Relaxed structures from a DFT study of AlHCl adsorbed on Al/Ir-terminated IrAl(110)

They can include metastable forms and reference structures, such as a clean host or a free molecule. Learned potentials proposed many of the starting structures, and made any amorphous part.

A slab (Al33ClHIr32), relaxed in rev-vdW-DF2 with the first 32 atoms held:
67
Lattice="10.4141 0 0 -3.4714 9.8185 0 0 0 22.5" pbc="T T F"
Ir 0.868 1.227 6
Al 3.471 1.227 6
Ir 6.075 1.227 6
Al 8.678 1.227 6
Al 0 3.682 6
Ir 2.603 3.682 6
Al 5.207 3.682 6
Ir 7.81 3.682 6
Ir -0.868 6.136 6
Al 1.736 6.136 6
Ir 4.339 6.136 6
Al 6.943 6.136 6
Al -1.736 8.591 6
Ir 0.868 8.591 6
Al 3.471 8.591 6
Ir 6.075 8.591 6
Al 0 0 8.126
Ir 2.603 0 8.126
Al 5.207 0 8.126
Ir 7.81 0 8.126
Ir -0.868 2.455 8.126
Al 1.736 2.455 8.126
Ir 4.339 2.455 8.126
Al 6.943 2.455 8.126
Al -1.736 4.909 8.126
Ir 0.868 4.909 8.126
Al 3.471 4.909 8.126
Ir 6.075 4.909 8.126
Ir -2.603 7.364 8.126
Al 0 7.364 8.126
Ir 2.603 7.364 8.126
Al 5.207 7.364 8.126
Ir 0.856 1.228 10.218
Ir 6.082 1.22 10.198
Ir 2.601 3.683 10.199
Ir 7.819 3.679 10.199
Ir -0.862 6.131 10.193
Ir 4.337 6.138 10.2
Ir 0.875 8.586 10.193
Ir 6.069 8.603 10.219
Al 3.473 1.231 10.257
Al 8.68 1.227 10.307
Al 0.008 3.687 10.256
Al 5.206 3.682 10.273
Al 1.737 6.134 10.279
Al 6.94 6.134 10.257
Al -1.734 8.589 10.276
Al 3.468 8.581 10.256
Ir 2.652 0.007 12.259
Ir 7.795 0.004 12.329
Ir 4.319 2.452 12.271
Ir 9.538 2.466 12.33
Ir 0.855 4.892 12.275
Ir 6.07 4.929 12.271
Ir 7.819 7.318 12.26
Ir 2.613 7.378 12.274
Al 1.714 2.436 12.544
Al 6.904 2.482 12.471
Al 3.469 4.91 12.507
Al 0.006 7.358 12.488
Al 5.216 7.391 12.543
Al 5.232 0.019 12.559
Al 8.668 4.879 12.56
Al -3.361 9.743 12.647
Al 8.907 1.062 14.324
H 10.332 0.058 14.421
Cl 8.266 1.523 16.277

A slab (Al33ClHIr32), relaxed in rev-vdW-DF2 with the first 32 atoms held:
67
Lattice="10.4141 0 0 -3.4714 9.8185 0 0 0 22.5" pbc="T T F"
Ir 0.868 1.227 6
Al 3.471 1.227 6
Ir 6.075 1.227 6
Al 8.678 1.227 6
Al 0 3.682 6
Ir 2.603 3.682 6
Al 5.207 3.682 6
Ir 7.81 3.682 6
Ir -0.868 6.136 6
Al 1.736 6.136 6
Ir 4.339 6.136 6
Al 6.943 6.136 6
Al -1.736 8.591 6
Ir 0.868 8.591 6
Al 3.471 8.591 6
Ir 6.075 8.591 6
Al 0 0 8.126
Ir 2.603 0 8.126
Al 5.207 0 8.126
Ir 7.81 0 8.126
Ir -0.868 2.455 8.126
Al 1.736 2.455 8.126
Ir 4.339 2.455 8.126
Al 6.943 2.455 8.126
Al -1.736 4.909 8.126
Ir 0.868 4.909 8.126
Al 3.471 4.909 8.126
Ir 6.075 4.909 8.126
Ir -2.603 7.364 8.126
Al 0 7.364 8.126
Ir 2.603 7.364 8.126
Al 5.207 7.364 8.126
Ir 0.879 1.222 10.199
Ir 6.07 1.231 10.198
Ir 2.608 3.677 10.194
Ir 7.806 3.685 10.198
Ir -0.876 6.146 10.213
Ir 4.345 6.134 10.194
Ir 0.856 8.596 10.213
Ir 6.083 8.582 10.199
Al 3.475 1.229 10.27
Al 8.675 1.23 10.271
Al -0.004 3.679 10.256
Al 5.207 3.682 10.279
Al 1.733 6.139 10.276
Al 6.942 6.132 10.269
Al -1.729 8.586 10.316
Al 3.472 8.596 10.256
Ir 4.327 2.444 12.279
Ir -0.873 2.476 12.269
Ir 0.865 4.87 12.257
Ir 6.081 4.924 12.279
Ir 2.639 7.379 12.257
Ir 4.317 9.816 12.269
Al 10.367 0.033 12.436
Ir -2.597 7.371 12.353
Ir -0.872 9.809 12.354
Al 6.942 2.455 12.513
Al -1.736 4.93 12.542
Al 3.469 4.911 12.487
Al 1.715 9.811 12.542
Al 1.727 2.42 12.557
Al 5.236 7.383 12.557
Al 0.077 7.309 12.671
Al -1.729 8.586 14.432
Cl 0.03 7.342 15.159
H -2.506 9.134 15.704

A slab (Al33ClHIr32), relaxed in rev-vdW-DF2 with the first 32 atoms held:
67
Lattice="10.4141 0 0 -3.4714 9.8185 0 0 0 22.5" pbc="T T F"
Ir 0.868 1.227 6
Al 3.471 1.227 6
Ir 6.075 1.227 6
Al 8.678 1.227 6
Al 0 3.682 6
Ir 2.603 3.682 6
Al 5.207 3.682 6
Ir 7.81 3.682 6
Ir -0.868 6.136 6
Al 1.736 6.136 6
Ir 4.339 6.136 6
Al 6.943 6.136 6
Al -1.736 8.591 6
Ir 0.868 8.591 6
Al 3.471 8.591 6
Ir 6.075 8.591 6
Al 0 0 8.126
Ir 2.603 0 8.126
Al 5.207 0 8.126
Ir 7.81 0 8.126
Ir -0.868 2.455 8.126
Al 1.736 2.455 8.126
Ir 4.339 2.455 8.126
Al 6.943 2.455 8.126
Al -1.736 4.909 8.126
Ir 0.868 4.909 8.126
Al 3.471 4.909 8.126
Ir 6.075 4.909 8.126
Ir -2.603 7.364 8.126
Al 0 7.364 8.126
Ir 2.603 7.364 8.126
Al 5.207 7.364 8.126
Ir 0.864 1.228 10.192
Ir 6.074 1.229 10.2
Ir 2.579 3.696 10.216
Ir 7.813 3.679 10.192
Ir -0.847 6.118 10.216
Ir 4.318 6.158 10.207
Ir 0.896 8.578 10.207
Ir 6.077 8.591 10.199
Al 3.472 1.224 10.265
Al 8.676 1.224 10.262
Al -0.009 3.669 10.3
Al 5.206 3.684 10.277
Al 1.73 6.129 10.295
Al 6.94 6.136 10.265
Al -1.733 8.591 10.277
Al 3.485 8.61 10.284
Ir 2.607 0.016 12.272
Ir 7.828 0.023 12.284
Ir 4.326 2.443 12.276
Ir 9.516 2.411 12.281
Ir 6.089 4.917 12.272
Ir 7.805 7.347 12.275
Ir 0.862 4.902 12.365
Al 3.53 4.901 12.442
Ir 2.592 7.348 12.375
Al -0.027 7.416 12.443
Al 5.214 -0.001 12.517
Al 1.717 2.424 12.486
Al 6.919 2.46 12.542
Al 8.656 4.881 12.487
Al 5.205 7.37 12.516
Al -3.458 9.797 12.541
Al 2.284 6.912 14.687
Cl 0.991 5.07 14.953
H 2.648 7.432 16.141

A slab (Al33ClHIr32), relaxed in rev-vdW-DF2 with the first 32 atoms held:
67
Lattice="10.4141 0 0 -3.4714 9.8185 0 0 0 22.5" pbc="T T F"
Ir 0.868 1.227 6
Al 3.471 1.227 6
Ir 6.075 1.227 6
Al 8.678 1.227 6
Al 0 3.682 6
Ir 2.603 3.682 6
Al 5.207 3.682 6
Ir 7.81 3.682 6
Ir -0.868 6.136 6
Al 1.736 6.136 6
Ir 4.339 6.136 6
Al 6.943 6.136 6
Al -1.736 8.591 6
Ir 0.868 8.591 6
Al 3.471 8.591 6
Ir 6.075 8.591 6
Al 0 0 8.126
Ir 2.603 0 8.126
Al 5.207 0 8.126
Ir 7.81 0 8.126
Ir -0.868 2.455 8.126
Al 1.736 2.455 8.126
Ir 4.339 2.455 8.126
Al 6.943 2.455 8.126
Al -1.736 4.909 8.126
Ir 0.868 4.909 8.126
Al 3.471 4.909 8.126
Ir 6.075 4.909 8.126
Ir -2.603 7.364 8.126
Al 0 7.364 8.126
Ir 2.603 7.364 8.126
Al 5.207 7.364 8.126
Ir 0.889 1.209 10.216
Ir 6.053 1.249 10.208
Ir 2.632 3.669 10.208
Ir 7.813 3.682 10.2
Ir -0.871 6.137 10.192
Ir 4.339 6.138 10.2
Ir 0.844 8.605 10.216
Ir 6.077 8.588 10.193
Al 3.466 1.22 10.295
Al 8.676 1.227 10.265
Al 0.002 3.682 10.277
Al 5.221 3.701 10.284
Al 1.736 6.134 10.265
Al 6.94 6.133 10.262
Al -1.744 8.579 10.3
Al 3.471 8.593 10.277
Ir 7.824 0.008 12.272
Ir 9.54 2.438 12.276
Ir 0.871 4.925 12.272
Ir 6.092 4.933 12.284
Ir 7.78 7.321 12.282
Ir 2.59 7.353 12.276
Ir 4.329 2.438 12.376
Al 1.709 2.507 12.443
Ir -0.873 9.811 12.365
Al 1.794 9.81 12.443
Al 6.94 2.461 12.517
Al -1.722 4.888 12.542
Al 3.478 4.909 12.516
Al -0.019 7.333 12.486
Al 5.183 7.369 12.542
Al 6.92 9.791 12.487
Al 4.024 2.001 14.688
Cl 2.728 0.161 14.953
H 4.389 2.518 16.142

A slab (Al33ClHIr32), relaxed in rev-vdW-DF2 with the first 32 atoms held:
67
Lattice="10.4141 0 0 -3.4714 9.8185 0 0 0 22.5" pbc="T T F"
Ir 0.868 1.227 6
Al 3.471 1.227 6
Ir 6.075 1.227 6
Al 8.678 1.227 6
Al 0 3.682 6
Ir 2.603 3.682 6
Al 5.207 3.682 6
Ir 7.81 3.682 6
Ir -0.868 6.136 6
Al 1.736 6.136 6
Ir 4.339 6.136 6
Al 6.943 6.136 6
Al -1.736 8.591 6
Ir 0.868 8.591 6
Al 3.471 8.591 6
Ir 6.075 8.591 6
Al 0 0 8.126
Ir 2.603 0 8.126
Al 5.207 0 8.126
Ir 7.81 0 8.126
Ir -0.868 2.455 8.126
Al 1.736 2.455 8.126
Ir 4.339 2.455 8.126
Al 6.943 2.455 8.126
Al -1.736 4.909 8.126
Ir 0.868 4.909 8.126
Al 3.471 4.909 8.126
Ir 6.075 4.909 8.126
Ir -2.603 7.364 8.126
Al 0 7.364 8.126
Ir 2.603 7.364 8.126
Al 5.207 7.364 8.126
Ir 0.888 1.206 10.207
Ir 6.053 1.246 10.217
Ir 2.627 3.669 10.216
Ir 7.807 3.685 10.192
Ir -0.869 6.136 10.2
Ir 4.342 6.136 10.192
Ir 0.839 8.605 10.208
Ir 6.072 8.592 10.2
Al 3.475 1.236 10.295
Al 8.68 1.228 10.265
Al 0 3.68 10.277
Al 5.214 3.695 10.3
Al 1.734 6.14 10.265
Al 6.944 6.141 10.263
Al -1.751 8.573 10.284
Al 3.468 8.592 10.277
Ir 7.814 0.018 12.276
Ir 9.531 2.448 12.272
Ir 0.879 4.922 12.275
Ir 6.103 4.953 12.281
Ir 7.792 7.342 12.284
Ir 2.598 7.35 12.272
Ir 2.612 0.018 12.376
Al 1.675 2.464 12.444
Ir 4.339 2.466 12.366
Al 1.76 9.768 12.443
Al 6.963 2.483 12.486
Al -1.713 4.905 12.541
Al 3.487 4.943 12.487
Al -0.008 7.365 12.516
Al 5.191 7.386 12.542
Al 6.943 9.814 12.516
Al 2.915 0.456 14.688
Cl 4.219 2.292 14.952
H -0.924 9.756 16.141

A slab (Al33ClHIr32), relaxed in rev-vdW-DF2 with the first 32 atoms held:
67
Lattice="10.4141 0 0 -3.4714 9.8185 0 0 0 22.5" pbc="T T F"
Ir 0.868 1.227 6
Al 3.471 1.227 6
Ir 6.075 1.227 6
Al 8.678 1.227 6
Al 0 3.682 6
Ir 2.603 3.682 6
Al 5.207 3.682 6
Ir 7.81 3.682 6
Ir -0.868 6.136 6
Al 1.736 6.136 6
Ir 4.339 6.136 6
Al 6.943 6.136 6
Al -1.736 8.591 6
Ir 0.868 8.591 6
Al 3.471 8.591 6
Ir 6.075 8.591 6
Al 0 0 8.126
Ir 2.603 0 8.126
Al 5.207 0 8.126
Ir 7.81 0 8.126
Ir -0.868 2.455 8.126
Al 1.736 2.455 8.126
Ir 4.339 2.455 8.126
Al 6.943 2.455 8.126
Al -1.736 4.909 8.126
Ir 0.868 4.909 8.126
Al 3.471 4.909 8.126
Ir 6.075 4.909 8.126
Ir -2.603 7.364 8.126
Al 0 7.364 8.126
Ir 2.603 7.364 8.126
Al 5.207 7.364 8.126
Ir 0.847 1.237 10.21
Ir 6.076 1.228 10.198
Ir 2.561 3.715 10.232
Ir 7.826 3.665 10.21
Ir -0.822 6.106 10.233
Ir 4.334 6.14 10.196
Ir 0.872 8.587 10.197
Ir 6.074 8.593 10.198
Al 3.473 1.229 10.273
Al 8.665 1.209 10.271
Al -0.007 3.672 10.294
Al 5.205 3.684 10.261
Al 6.943 6.139 10.273
Al 1.751 6.159 10.289
Al -1.733 8.59 10.261
Al 3.476 8.599 10.265
Ir 4.362 2.47 12.27
Ir 6.052 4.904 12.27
Ir -2.599 7.393 12.27
Ir 2.633 7.407 12.282
Ir -0.867 9.796 12.271
Ir 4.335 9.813 12.285
Al 1.798 2.394 12.422
Ir -0.862 2.463 12.36
Al 8.599 4.95 12.422
Al 0 0.011 12.549
Al 5.198 0.024 12.535
Al 6.951 2.459 12.549
Ir 0.89 4.948 12.486
Al 3.493 4.921 12.505
Al 0.002 7.39 12.51
Al 5.231 7.365 12.535
H 1.153 5.246 14.073
Al -0.095 3.559 14.329
Cl -0.045 3.638 16.423

A slab (Al33ClHIr32), relaxed in rev-vdW-DF2 with the first 32 atoms held:
67
Lattice="10.4141 0 0 -3.4714 9.8185 0 0 0 22.5" pbc="T T F"
Ir 0.868 1.227 6
Al 3.471 1.227 6
Ir 6.075 1.227 6
Al 8.678 1.227 6
Al 0 3.682 6
Ir 2.603 3.682 6
Al 5.207 3.682 6
Ir 7.81 3.682 6
Ir -0.868 6.136 6
Al 1.736 6.136 6
Ir 4.339 6.136 6
Al 6.943 6.136 6
Al -1.736 8.591 6
Ir 0.868 8.591 6
Al 3.471 8.591 6
Ir 6.075 8.591 6
Al 0 0 8.126
Ir 2.603 0 8.126
Al 5.207 0 8.126
Ir 7.81 0 8.126
Ir -0.868 2.455 8.126
Al 1.736 2.455 8.126
Ir 4.339 2.455 8.126
Al 6.943 2.455 8.126
Al -1.736 4.909 8.126
Ir 0.868 4.909 8.126
Al 3.471 4.909 8.126
Ir 6.075 4.909 8.126
Ir -2.603 7.364 8.126
Al 0 7.364 8.126
Ir 2.603 7.364 8.126
Al 5.207 7.364 8.126
Ir 0.911 1.194 10.232
Ir 6.059 1.244 10.21
Ir 2.625 3.672 10.21
Ir 7.809 3.681 10.198
Ir -0.872 6.14 10.197
Ir 4.34 6.135 10.198
Ir 0.822 8.621 10.233
Ir 6.08 8.588 10.196
Al 3.478 1.237 10.294
Al 8.68 1.225 10.261
Al -0.002 3.68 10.274
Al 5.22 3.7 10.271
Al 1.734 6.137 10.261
Al 6.938 6.129 10.265
Al -1.751 8.568 10.288
Al 3.47 8.588 10.274
Ir 7.834 0.006 12.271
Ir 9.523 2.438 12.27
Ir 0.867 4.932 12.27
Ir 6.08 4.914 12.287
Ir 2.599 7.335 12.271
Ir 7.781 7.32 12.282
Ir 4.333 2.445 12.36
Al 1.673 2.515 12.422
Al 1.815 9.777 12.422
Al 6.934 2.451 12.549
Al -1.726 4.885 12.536
Al 3.472 4.899 12.549
Al -0.003 7.337 12.51
Al 5.183 7.364 12.535
Ir -0.89 9.779 12.486
Al 6.921 9.806 12.505
H -1.154 9.478 14.073
Al 3.567 1.348 14.329
Cl 3.516 1.266 16.423

A slab (Al33ClHIr32), relaxed in rev-vdW-DF2 with the first 32 atoms held:
67
Lattice="10.4141 0 0 -3.4714 9.8185 0 0 0 22.5" pbc="T T F"
Ir 0.868 1.227 6
Al 3.471 1.227 6
Ir 6.075 1.227 6
Al 8.678 1.227 6
Al 0 3.682 6
Ir 2.603 3.682 6
Al 5.207 3.682 6
Ir 7.81 3.682 6
Ir -0.868 6.136 6
Al 1.736 6.136 6
Ir 4.339 6.136 6
Al 6.943 6.136 6
Al -1.736 8.591 6
Ir 0.868 8.591 6
Al 3.471 8.591 6
Ir 6.075 8.591 6
Al 0 0 8.126
Ir 2.603 0 8.126
Al 5.207 0 8.126
Ir 7.81 0 8.126
Ir -0.868 2.455 8.126
Al 1.736 2.455 8.126
Ir 4.339 2.455 8.126
Al 6.943 2.455 8.126
Al -1.736 4.909 8.126
Ir 0.868 4.909 8.126
Al 3.471 4.909 8.126
Ir 6.075 4.909 8.126
Ir -2.603 7.364 8.126
Al 0 7.364 8.126
Ir 2.603 7.364 8.126
Al 5.207 7.364 8.126
Ir 0.912 1.193 10.233
Ir 6.059 1.244 10.21
Ir 2.625 3.673 10.21
Ir 7.809 3.682 10.198
Ir -0.872 6.14 10.196
Ir 4.34 6.135 10.198
Ir 0.823 8.62 10.232
Ir 6.08 8.588 10.197
Al 3.479 1.237 10.294
Al 8.681 1.225 10.261
Al -0.002 3.68 10.274
Al 5.22 3.701 10.271
Al 1.734 6.137 10.261
Al 6.937 6.129 10.265
Al -1.752 8.569 10.288
Al 3.471 8.588 10.274
Ir 7.833 0.006 12.271
Ir 9.521 2.44 12.271
Ir 0.866 4.932 12.271
Ir 6.079 4.915 12.286
Ir 2.596 7.337 12.27
Ir 7.78 7.321 12.282
Ir 4.333 2.446 12.359
Al 1.671 2.515 12.423
Al 1.814 9.78 12.421
Al 6.933 2.451 12.55
Al -1.728 4.886 12.535
Al 3.47 4.9 12.549
Al -0.004 7.338 12.503
Al 5.182 7.364 12.536
Ir -0.898 9.785 12.485
Al 6.919 9.807 12.512
H -1.063 9.418 14.071
Al 3.554 1.359 14.329
Cl 3.507 1.279 16.422
